Relaxed structures from a DFT study of interstitial Na at the intrinsic stacking fault on (111) in BN (F-43m)

They can include metastable forms and reference structures, such as a clean host or a free molecule. Learned potentials proposed many of the starting structures, and made any amorphous part.

A guest at one site (B132N132Na, charge +1), relaxed in r2SCAN:
265
Lattice="7.6573 -4.4209 0 0 8.8419 0 0 0 22.9619" pbc="T T T"
B 3.823 -2.207 0
B 6.363 -2.186 0.019
B 2.583 0.004 0.019
B 5.105 0 0.002
B 1.294 2.235 0.019
B 3.835 2.214 0
B 6.369 2.183 0.019
B 0 4.415 0
B 2.553 4.421 0.002
B 5.075 4.425 0.019
B 1.289 6.604 0.019
B 0 0 0.222
N 3.83 -2.211 1.561
N 6.38 -2.2 1.574
N 2.561 -0.004 1.574
N 5.105 0 1.563
N 1.277 2.221 1.575
N 3.827 2.21 1.561
N 6.373 2.205 1.575
N 0 4.423 1.561
N 2.553 4.421 1.563
N 5.096 4.417 1.575
N 1.284 6.626 1.575
N 0 0 1.652
B 5.102 -2.945 2.095
B 1.301 -0.751 2.123
B 3.835 -0.739 2.095
B 6.381 -0.729 2.095
B 0 1.503 2.123
B 2.556 1.476 2.095
B 5.099 1.47 2.095
B 1.277 3.692 2.095
B 3.823 3.682 2.095
B 6.356 3.67 2.123
B 0 5.891 2.095
B 2.558 5.891 2.095
N 5.105 -2.947 3.647
N 3.832 -0.739 3.648
N 6.382 -0.733 3.648
N 2.553 1.474 3.648
N 5.102 1.472 3.648
N 1.276 3.688 3.648
N 3.826 3.682 3.648
N 0 5.895 3.647
N 2.556 5.893 3.648
N 1.284 -0.741 3.659
N 0 1.482 3.659
N 6.374 3.68 3.659
B 6.378 -3.682 4.178
B 2.559 -1.477 4.179
B 5.106 -1.472 4.173
B 1.28 0.739 4.178
B 3.829 0.736 4.173
B 6.38 0.738 4.173
B 2.551 2.949 4.173
B 5.099 2.944 4.179
B 0 2.955 4.179
B 1.278 5.159 4.173
B 3.829 5.157 4.173
B 0 7.365 4.178
N 6.381 -3.683 5.727
N 2.555 -1.475 5.728
N 5.106 -1.473 5.726
N 1.277 0.738 5.727
N 3.828 0.736 5.726
N 6.381 0.738 5.726
N 2.552 2.948 5.726
N 5.102 2.946 5.728
N 0 2.951 5.728
N 1.277 5.159 5.726
N 3.829 5.157 5.726
N 0 7.368 5.727
B 3.83 -2.211 6.249
B 6.381 -2.209 6.249
B 0 0 6.249
B 2.554 0 6.249
B 5.105 0 6.248
B 1.276 2.212 6.249
B 3.827 2.21 6.249
B 6.38 2.21 6.249
B 0 4.423 6.249
B 2.553 4.421 6.248
B 5.104 4.421 6.249
B 1.277 6.631 6.249
N 3.83 -2.21 7.804
N 6.381 -2.21 7.803
N 0 0 7.803
N 2.553 0 7.804
N 5.105 0 7.803
N 1.276 2.211 7.803
N 3.828 2.21 7.804
N 6.381 2.211 7.803
N 0 4.422 7.804
N 2.553 4.421 7.803
N 5.105 4.421 7.803
N 1.277 6.632 7.803
B 5.105 -2.947 8.323
B 1.277 -0.736 8.323
B 3.829 -0.737 8.323
B 6.381 -0.736 8.323
B 0 1.474 8.323
B 2.552 1.474 8.323
B 5.105 1.474 8.323
B 1.276 3.685 8.323
B 3.829 3.684 8.323
B 6.381 3.684 8.323
B 0 5.895 8.323
B 2.553 5.895 8.323
N 5.105 -2.947 9.88
N 1.276 -0.736 9.88
N 3.829 -0.736 9.88
N 6.381 -0.736 9.88
N 0 1.474 9.88
N 2.552 1.474 9.88
N 5.105 1.474 9.88
N 1.276 3.685 9.88
N 3.829 3.685 9.88
N 6.381 3.685 9.88
N 0 5.895 9.88
N 2.553 5.895 9.88
B 6.381 -3.684 10.402
B 2.553 -1.473 10.402
B 5.105 -1.473 10.402
B 1.276 0.737 10.402
B 3.829 0.737 10.402
B 6.381 0.737 10.402
B 0 2.948 10.402
B 2.553 2.948 10.402
B 5.105 2.948 10.402
B 1.276 5.158 10.402
B 3.829 5.158 10.402
B 0 7.369 10.402
N 6.381 -3.684 11.975
N 2.552 -1.473 11.975
N 5.105 -1.473 11.975
N 1.276 0.737 11.975
N 3.829 0.737 11.975
N 6.381 0.737 11.975
N 0 2.948 11.975
N 2.553 2.948 11.975
N 5.105 2.948 11.975
N 1.276 5.158 11.975
N 3.829 5.158 11.975
N 0 7.369 11.975
B 5.105 -2.947 12.497
B 1.276 -0.736 12.497
B 3.829 -0.736 12.497
B 6.381 -0.737 12.497
B 0 1.474 12.497
B 2.553 1.474 12.497
B 5.105 1.474 12.497
B 1.276 3.684 12.497
B 3.829 3.685 12.497
B 6.381 3.685 12.497
B 0 5.895 12.497
B 2.552 5.895 12.497
N 5.105 -2.947 14.073
N 1.276 -0.736 14.073
N 3.828 -0.736 14.072
N 6.381 -0.737 14.072
N 0 1.474 14.073
N 2.553 1.474 14.073
N 5.106 1.474 14.072
N 1.277 3.684 14.072
N 3.829 3.685 14.072
N 6.382 3.685 14.073
N 0 5.895 14.073
N 2.552 5.895 14.072
B 6.381 -3.684 14.588
B 2.552 -1.473 14.587
B 5.104 -1.473 14.588
B 1.276 0.737 14.588
B 3.83 0.738 14.588
B 6.381 0.736 14.588
B 0 2.947 14.587
B 2.554 2.948 14.588
B 5.106 2.948 14.587
B 1.276 5.157 14.588
B 3.828 5.159 14.588
B 0 7.369 14.588
N 6.38 -3.683 16.156
N 2.551 -1.472 16.153
N 5.102 -1.472 16.154
N 1.277 0.738 16.156
N 3.831 0.739 16.154
N 6.382 0.734 16.154
N 0 2.946 16.153
N 2.555 2.949 16.154
N 5.107 2.949 16.153
N 1.276 5.155 16.154
N 3.826 5.16 16.154
N 0 7.368 16.156
B 3.823 -2.207 16.663
B 6.377 -2.208 16.662
B 0 0 16.669
B 2.556 0.003 16.662
B 5.105 0 16.667
B 1.28 2.213 16.662
B 3.834 2.214 16.663
B 6.382 2.207 16.662
B 0 4.415 16.663
B 2.553 4.421 16.667
B 5.101 4.424 16.662
B 1.276 6.628 16.662
N 3.819 -2.204 18.234
N 6.372 -2.206 18.232
N 0 0 18.244
N 2.561 0.006 18.232
N 5.105 0 18.242
N 1.286 2.215 18.232
N 3.839 2.217 18.234
N 6.382 2.201 18.232
N 0 4.41 18.234
N 2.553 4.421 18.242
N 5.097 4.427 18.232
N 1.276 6.622 18.231
B 5.085 -2.935 18.725
B 1.292 -0.745 18.731
B 0 1.492 18.731
B 2.573 1.486 18.725
B 6.366 3.675 18.731
B 0 5.871 18.725
B 3.831 -0.731 18.756
B 6.376 -0.737 18.756
B 5.108 1.47 18.756
B 1.282 3.684 18.756
B 3.827 3.689 18.756
B 2.549 5.891 18.756
N 5.036 -2.907 20.308
N 1.343 -0.775 20.278
N 3.833 -0.727 20.336
N 6.371 -0.737 20.336
N 2.622 1.514 20.308
N 5.111 1.465 20.336
N 0 1.551 20.278
N 6.315 3.646 20.278
N 1.287 3.684 20.336
N 3.824 3.694 20.336
N 0 5.815 20.308
N 2.546 5.886 20.336
B 6.207 -3.583 20.782
B 1.451 0.838 20.782
B 0 7.167 20.781
B 2.576 -1.487 20.856
B 5.09 -1.444 20.865
B 3.862 0.736 20.865
B 6.364 0.709 20.865
B 5.082 2.934 20.856
B 0 2.974 20.856
B 2.568 2.977 20.865
B 1.294 5.13 20.865
B 3.796 5.157 20.865
Na 0 0 21.399
N 2.549 -1.471 22.432
N 5.095 -1.463 22.432
N 3.843 0.741 22.432
N 6.378 0.723 22.432
N 0 2.944 22.432
N 5.109 2.95 22.432
N 2.563 2.958 22.432
N 1.28 5.144 22.432
N 3.815 5.162 22.432
N 6.309 -3.642 22.495
N 1.349 0.779 22.495
N 0 7.285 22.495

A guest at one site (B132N132Na, charge +1), relaxed in r2SCAN:
265
Lattice="7.6573 -4.4209 0 0 8.8419 0 0 0 22.9619" pbc="T T T"
B 6.379 -2.209 0.001
B 0.003 0.005 -0.001
B 2.538 -0.026 0.018
B 5.115 -0.026 0.018
B 7.649 0.005 -0.001
B 1.244 2.215 0.018
B 6.409 2.215 0.018
B 2.532 4.447 0.018
B 5.12 4.447 0.018
B 1.274 6.633 0.001
B 3.826 6.626 -0.001
B 3.826 2.212 0.221
N 3.826 -2.208 1.56
N 6.379 -2.209 1.562
N 2.542 -0.004 1.574
N 5.11 -0.004 1.574
N 7.656 0 1.56
N 1.265 2.208 1.574
N 6.387 2.208 1.574
N 2.549 4.432 1.574
N 5.103 4.432 1.574
N 7.653 4.421 1.56
N 1.274 6.633 1.562
N 3.826 2.212 1.651
B 5.103 -2.939 2.094
B 7.649 -2.949 2.094
B 3.826 -0.739 2.095
B 6.384 -0.74 2.094
B 2.525 1.46 2.122
B 5.127 1.46 2.122
B 1.271 3.687 2.095
B 3.826 3.714 2.122
B 6.382 3.687 2.095
B 0.004 5.893 2.094
B 2.549 5.903 2.094
B 1.268 8.102 2.094
N 5.102 -2.942 3.647
N 7.652 -2.948 3.647
N 3.826 -0.736 3.647
N 6.382 -0.737 3.647
N 1.273 3.685 3.647
N 6.379 3.685 3.647
N 0.001 5.894 3.647
N 2.55 5.9 3.647
N 1.27 8.105 3.647
N 2.543 1.471 3.659
N 5.11 1.471 3.659
N 3.826 3.694 3.659
B 6.377 -3.682 4.172
B 2.549 -1.472 4.172
B 5.104 -1.472 4.172
B 7.655 -1.474 4.172
B 1.267 0.734 4.178
B 3.826 0.734 4.177
B 6.385 0.734 4.178
B 7.655 2.947 4.172
B 2.546 2.951 4.177
B 5.106 2.951 4.177
B 1.275 5.16 4.172
B 3.826 5.166 4.178
N 2.55 -1.472 5.725
N 5.103 -1.472 5.725
N 7.655 -1.473 5.725
N 1.271 0.737 5.727
N 3.826 0.737 5.726
N 6.381 0.737 5.727
N 2.549 2.949 5.726
N 5.103 2.949 5.726
N 7.654 2.948 5.725
N 1.275 5.159 5.725
N 3.826 5.162 5.727
N 6.378 5.159 5.725
B 3.826 -2.208 6.248
B 6.379 -2.209 6.247
B 2.549 0.001 6.248
B 5.103 0.001 6.248
B 7.656 0 6.248
B 1.273 2.211 6.248
B 3.826 2.212 6.248
B 6.38 2.211 6.248
B 2.55 4.423 6.248
B 5.102 4.423 6.248
B 7.653 4.421 6.248
B 1.274 6.633 6.247
N 3.826 -2.209 7.803
N 6.379 -2.209 7.802
N 2.55 0.001 7.803
N 5.103 0.001 7.803
N 7.656 0.001 7.803
N 1.274 2.211 7.803
N 3.826 2.212 7.802
N 6.379 2.211 7.803
N 2.55 4.422 7.803
N 5.102 4.422 7.803
N 7.654 4.422 7.803
N 1.274 6.633 7.802
B 5.102 -2.946 8.322
B 7.655 -2.946 8.322
B 1.273 -0.736 8.322
B 3.826 -0.735 8.322
B 6.379 -0.736 8.322
B 2.55 1.475 8.322
B 5.103 1.475 8.322
B 7.655 1.475 8.322
B 1.274 3.685 8.322
B 3.826 3.685 8.322
B 6.378 3.685 8.322
B 2.55 5.896 8.322
N 5.102 -2.946 9.879
N 7.655 -2.946 9.879
N 1.274 -0.736 9.879
N 3.826 -0.736 9.879
N 6.379 -0.736 9.879
N 2.55 1.475 9.879
N 5.102 1.475 9.879
N 7.655 1.475 9.879
N 1.274 3.685 9.879
N 3.826 3.685 9.879
N 6.378 3.685 9.879
N 2.55 5.896 9.879
B 6.379 -3.683 10.401
B 2.55 -1.472 10.401
B 5.102 -1.473 10.401
B 7.655 -1.473 10.401
B 1.274 0.738 10.401
B 3.826 0.738 10.401
B 6.379 0.738 10.401
B 2.55 2.948 10.401
B 5.102 2.948 10.401
B 7.655 2.948 10.401
B 1.274 5.159 10.401
B 3.826 5.159 10.401
N 6.379 -3.683 11.974
N 2.55 -1.473 11.974
N 5.102 -1.473 11.974
N 7.655 -1.472 11.974
N 1.274 0.738 11.974
N 3.826 0.738 11.974
N 6.378 0.738 11.974
N 2.55 2.948 11.974
N 5.102 2.948 11.974
N 7.655 2.949 11.974
N 1.274 5.159 11.974
N 3.826 5.159 11.974
B 5.103 -2.946 12.496
B 7.655 -2.946 12.496
B 1.274 -0.736 12.496
B 3.826 -0.736 12.497
B 6.378 -0.736 12.496
B 2.55 1.475 12.496
B 5.102 1.475 12.496
B 7.655 1.475 12.496
B 1.274 3.685 12.497
B 3.826 3.685 12.496
B 6.379 3.685 12.497
B 2.55 5.896 12.496
N 5.103 -2.947 14.072
N 7.655 -2.945 14.072
N 1.274 -0.735 14.072
N 3.826 -0.736 14.072
N 6.378 -0.735 14.072
N 2.55 1.475 14.072
N 5.102 1.475 14.072
N 7.654 1.475 14.072
N 1.273 3.686 14.072
N 3.826 3.685 14.072
N 6.379 3.686 14.072
N 2.55 5.895 14.072
B 6.38 -3.682 14.587
B 5.102 -1.474 14.587
B 7.654 -1.472 14.587
B 1.275 0.739 14.586
B 3.826 0.738 14.588
B 6.378 0.739 14.586
B 2.55 2.949 14.588
B 5.102 2.949 14.588
B 7.656 2.949 14.587
B 1.273 5.16 14.587
B 3.826 5.158 14.586
B 2.55 7.368 14.587
N 6.382 -3.681 16.153
N 5.102 -1.475 16.153
N 7.652 -1.47 16.153
N 1.276 0.739 16.152
N 3.826 0.737 16.155
N 6.377 0.739 16.152
N 2.549 2.949 16.155
N 5.103 2.949 16.155
N 1.271 5.16 16.153
N 3.826 5.157 16.152
N 0 7.371 16.153
N 2.55 7.367 16.153
B 6.379 -2.209 16.667
B 0.003 0.005 16.662
B 2.55 -0.003 16.662
B 5.102 -0.003 16.662
B 7.649 0.005 16.662
B 1.27 2.214 16.662
B 3.826 2.212 16.668
B 6.382 2.214 16.662
B 2.546 4.424 16.662
B 5.106 4.424 16.662
B 1.274 6.633 16.667
B 3.826 6.626 16.662
N 6.379 -2.209 18.242
N 0.008 0.007 18.234
N 2.551 -0.009 18.231
N 5.102 -0.009 18.231
N 7.645 0.007 18.234
N 1.265 2.218 18.231
N 3.826 2.212 18.243
N 6.387 2.218 18.231
N 2.541 4.427 18.231
N 5.112 4.427 18.231
N 1.274 6.633 18.242
N 3.826 6.621 18.234
B 3.826 -0.759 18.725
B 2.534 1.466 18.73
B 5.118 1.466 18.731
B 1.253 3.697 18.725
B 3.826 3.704 18.73
B 6.399 3.697 18.725
B 5.108 -2.947 18.755
B 7.653 -2.941 18.755
B 6.375 -0.74 18.755
B 0 5.901 18.755
B 2.545 5.895 18.755
B 1.277 8.102 18.755
N 5.113 -2.947 20.336
N 7.65 -2.936 20.336
N 3.826 -0.815 20.307
N 6.373 -0.744 20.336
N 2.484 1.437 20.277
N 5.169 1.437 20.277
N 1.205 3.725 20.307
N 6.448 3.725 20.307
N 3.826 3.762 20.277
N 0.002 5.906 20.336
N 2.539 5.895 20.336
N 1.28 8.098 20.336
B 3.826 0.537 20.781
B 2.376 3.049 20.781
B 5.277 3.049 20.781
B 6.394 -3.653 20.864
B 5.12 -1.5 20.864
B 7.622 -1.474 20.864
B 1.251 0.725 20.855
B 6.402 0.725 20.855
B 1.258 5.188 20.864
B 3.826 5.186 20.855
B 2.532 7.342 20.864
B 0.031 7.368 20.864
Na 3.826 2.212 21.399
N 6.389 -3.673 22.432
N 5.106 -1.486 22.432
N 7.641 -1.469 22.432
N 1.277 0.74 22.431
N 6.375 0.74 22.431
N 1.264 5.169 22.432
N 3.826 5.155 22.431
N 0.011 7.373 22.432
N 2.546 7.356 22.432
N 3.826 0.654 22.494
N 2.477 2.99 22.494
N 5.175 2.991 22.494

A guest at one site (B132N132Na, charge +1), relaxed in r2SCAN:
265
Lattice="7.6573 -4.4209 0 0 8.8419 0 0 0 22.9619" pbc="T T T"
Na 1.276 0.737 1.009
N 6.361 -2.198 1.562
N 2.692 -0.08 1.623
N 5.128 -0.005 1.558
N 7.651 0.023 1.558
N 3.849 2.223 1.562
N 6.365 2.194 1.558
N 1.276 2.372 1.623
N 7.518 4.341 1.623
N 2.559 4.444 1.558
N 5.082 4.416 1.558
N 1.276 6.608 1.562
N 3.845 6.614 1.558
B 3.896 -0.775 2.114
B 6.386 -0.719 2.088
B 5.117 1.461 2.088
B 7.64 1.47 2.088
B 6.314 3.646 2.114
B 3.824 3.702 2.088
B 1.276 3.762 2.114
B 2.57 5.891 2.088
B 5.093 5.882 2.088
B 7.547 -2.883 2.182
B 2.662 1.538 2.182
B 1.276 7.978 2.182
N 7.642 -2.938 3.679
N 3.851 -0.749 3.671
N 6.386 -0.734 3.651
N 2.568 1.483 3.679
N 5.105 1.469 3.651
N 7.653 1.477 3.651
N 1.276 3.71 3.671
N 3.824 3.687 3.651
N 6.359 3.672 3.671
N 2.557 5.898 3.651
N 5.105 5.89 3.651
N 1.276 8.088 3.679
B 2.57 -1.484 4.195
B 5.115 -1.479 4.189
B 1.276 0.737 4.185
B 3.846 0.728 4.195
B 6.381 0.737 4.18
B 5.095 2.942 4.189
B 7.64 2.937 4.195
B 0 2.968 4.195
B 2.553 2.968 4.195
B 6.364 5.149 4.195
B 1.276 5.169 4.189
B 3.829 5.158 4.18
N 2.557 -1.475 5.739
N 5.112 -1.477 5.738
N 1.276 0.737 5.73
N 3.833 0.734 5.739
N 6.381 0.737 5.734
N 5.098 2.944 5.738
N 7.653 2.946 5.739
N 0.001 2.953 5.739
N 2.552 2.953 5.739
N 1.276 5.166 5.738
N 3.829 5.158 5.734
N 6.377 5.155 5.739
B 3.833 -2.212 6.263
B 6.382 -2.211 6.264
B 2.555 -0.001 6.26
B 5.109 -0.002 6.263
B 1.276 2.214 6.26
B 3.828 2.21 6.264
B 6.377 2.209 6.263
B 0 4.426 6.263
B 2.552 4.426 6.263
B 5.101 4.419 6.263
B 7.655 4.42 6.26
B 1.276 6.633 6.264
N 3.83 -2.211 7.812
N 6.382 -2.211 7.813
N 0 0 7.811
N 2.552 0 7.811
N 5.106 0 7.812
N 1.276 2.211 7.811
N 3.828 2.21 7.813
N 6.38 2.21 7.812
N 0 4.423 7.812
N 2.552 4.423 7.812
N 5.104 4.42 7.812
N 1.276 6.633 7.813
B 5.105 -2.947 8.335
B 1.276 -0.736 8.334
B 3.829 -0.737 8.334
B 6.382 -0.736 8.335
B 0 1.474 8.334
B 2.552 1.474 8.334
B 5.105 1.473 8.335
B 1.276 3.685 8.334
B 3.828 3.684 8.335
B 6.38 3.684 8.334
B 0 5.896 8.335
B 2.553 5.896 8.335
N 5.105 -2.947 9.887
N 1.276 -0.736 9.887
N 3.829 -0.736 9.887
N 6.381 -0.736 9.887
N 0 1.474 9.887
N 2.552 1.474 9.887
N 5.105 1.474 9.887
N 1.276 3.685 9.887
N 3.828 3.684 9.887
N 6.381 3.685 9.887
N 0 5.895 9.887
N 2.553 5.895 9.887
B 6.381 -3.684 10.411
B 2.553 -1.473 10.411
B 5.105 -1.473 10.412
B 1.276 0.737 10.412
B 3.829 0.737 10.411
B 6.381 0.737 10.412
B 0 2.948 10.411
B 2.552 2.948 10.411
B 5.105 2.948 10.412
B 1.276 5.158 10.412
B 3.829 5.158 10.412
B 0 7.369 10.411
N 6.381 -3.684 11.98
N 2.552 -1.473 11.98
N 5.105 -1.473 11.98
N 1.276 0.737 11.98
N 3.829 0.737 11.98
N 6.381 0.737 11.98
N 0 2.948 11.98
N 2.553 2.948 11.98
N 5.105 2.948 11.98
N 1.276 5.158 11.98
N 3.829 5.158 11.98
N 0 7.369 11.98
B 5.105 -2.947 12.505
B 1.276 -0.736 12.505
B 3.829 -0.736 12.505
B 6.381 -0.736 12.505
B 0 1.474 12.505
B 2.553 1.474 12.505
B 5.105 1.474 12.505
B 1.276 3.684 12.505
B 3.829 3.685 12.505
B 6.381 3.685 12.505
B 0 5.895 12.505
B 2.553 5.895 12.505
N 5.105 -2.947 14.076
N 1.276 -0.737 14.076
N 3.828 -0.736 14.075
N 6.381 -0.736 14.076
N 0 1.474 14.076
N 2.553 1.474 14.076
N 5.105 1.474 14.076
N 1.276 3.684 14.075
N 3.829 3.685 14.076
N 6.382 3.685 14.075
N 0 5.895 14.076
N 2.553 5.895 14.076
B 6.381 -3.684 14.593
B 2.552 -1.474 14.593
B 5.104 -1.473 14.593
B 1.276 0.737 14.594
B 3.829 0.737 14.593
B 6.381 0.737 14.594
B 0 2.948 14.593
B 2.553 2.948 14.593
B 5.106 2.948 14.593
B 1.276 5.157 14.593
B 3.829 5.158 14.594
B 0 7.368 14.593
N 6.381 -3.683 16.155
N 2.552 -1.474 16.155
N 5.103 -1.472 16.155
N 1.276 0.737 16.155
N 3.829 0.738 16.155
N 6.381 0.737 16.156
N -0.001 2.948 16.155
N 2.553 2.948 16.155
N 5.107 2.949 16.155
N 1.276 5.156 16.155
N 3.829 5.158 16.156
N 0 7.368 16.155
B 3.828 -2.21 16.668
B 6.378 -2.208 16.666
B -0.001 0 16.667
B 2.553 0 16.667
B 5.104 0.001 16.668
B 1.276 2.212 16.667
B 3.832 2.212 16.666
B 6.382 2.211 16.668
B 0 4.42 16.668
B 2.553 4.42 16.668
B 5.106 4.422 16.668
B 1.276 6.629 16.666
N 3.827 -2.21 18.236
N 6.376 -2.207 18.23
N 2.554 -0.001 18.232
N 5.104 0.002 18.236
N 7.656 -0.001 18.236
N 1.276 2.213 18.232
N 3.834 2.214 18.23
N 6.383 2.211 18.236
N 2.554 4.42 18.236
N 5.106 4.423 18.236
N 7.656 4.42 18.232
N 1.276 6.625 18.23
B 5.102 -2.945 18.746
B 7.649 -2.942 18.735
B 3.829 -0.737 18.746
B 6.378 -0.735 18.746
B 2.561 1.479 18.735
B 5.108 1.476 18.746
B 1.276 3.685 18.746
B 3.832 3.686 18.746
B 6.38 3.684 18.746
B 0 5.891 18.746
B 2.552 5.891 18.746
B 1.276 8.096 18.735
N 5.1 -2.944 20.32
N 7.644 -2.939 20.293
N 3.831 -0.738 20.32
N 6.377 -0.733 20.32
N 2.566 1.482 20.293
N 5.11 1.476 20.32
N 1.276 3.687 20.32
N 3.833 3.688 20.32
N 6.379 3.683 20.32
N 0 5.889 20.32
N 2.553 5.889 20.32
N 1.276 8.09 20.293
B 1.276 0.737 20.75
B 5.106 -1.474 20.839
B 7.648 -1.465 20.816
B 3.841 0.741 20.816
B 6.381 0.737 20.838
B 5.104 2.947 20.839
B 7.655 2.936 20.816
B 2.562 2.956 20.816
B 1.276 5.16 20.839
B 3.829 5.158 20.838
B 6.369 5.162 20.816
B 2.555 7.356 20.816
N 1.276 0.737 22.228
N 5.114 -1.478 22.421
N 7.645 -1.446 22.399
N 3.859 0.734 22.399
N 6.381 0.737 22.419
N 5.096 2.943 22.421
N 7.64 2.923 22.399
N 2.565 2.975 22.399
N 1.276 5.168 22.421
N 3.829 5.158 22.419
N 6.351 5.155 22.399
N 2.57 7.344 22.399
B 2.672 -0.069 22.834
B 1.276 2.349 22.834
B 7.538 4.352 22.834
B 6.381 -2.21 22.943
B 5.129 -0.008 22.946
B 7.652 0.025 22.946
B 3.829 2.211 22.943
B 6.362 2.194 22.946
B 2.558 4.446 22.946
B 5.081 4.413 22.946
B 1.276 6.631 22.943
B 3.848 6.615 22.946
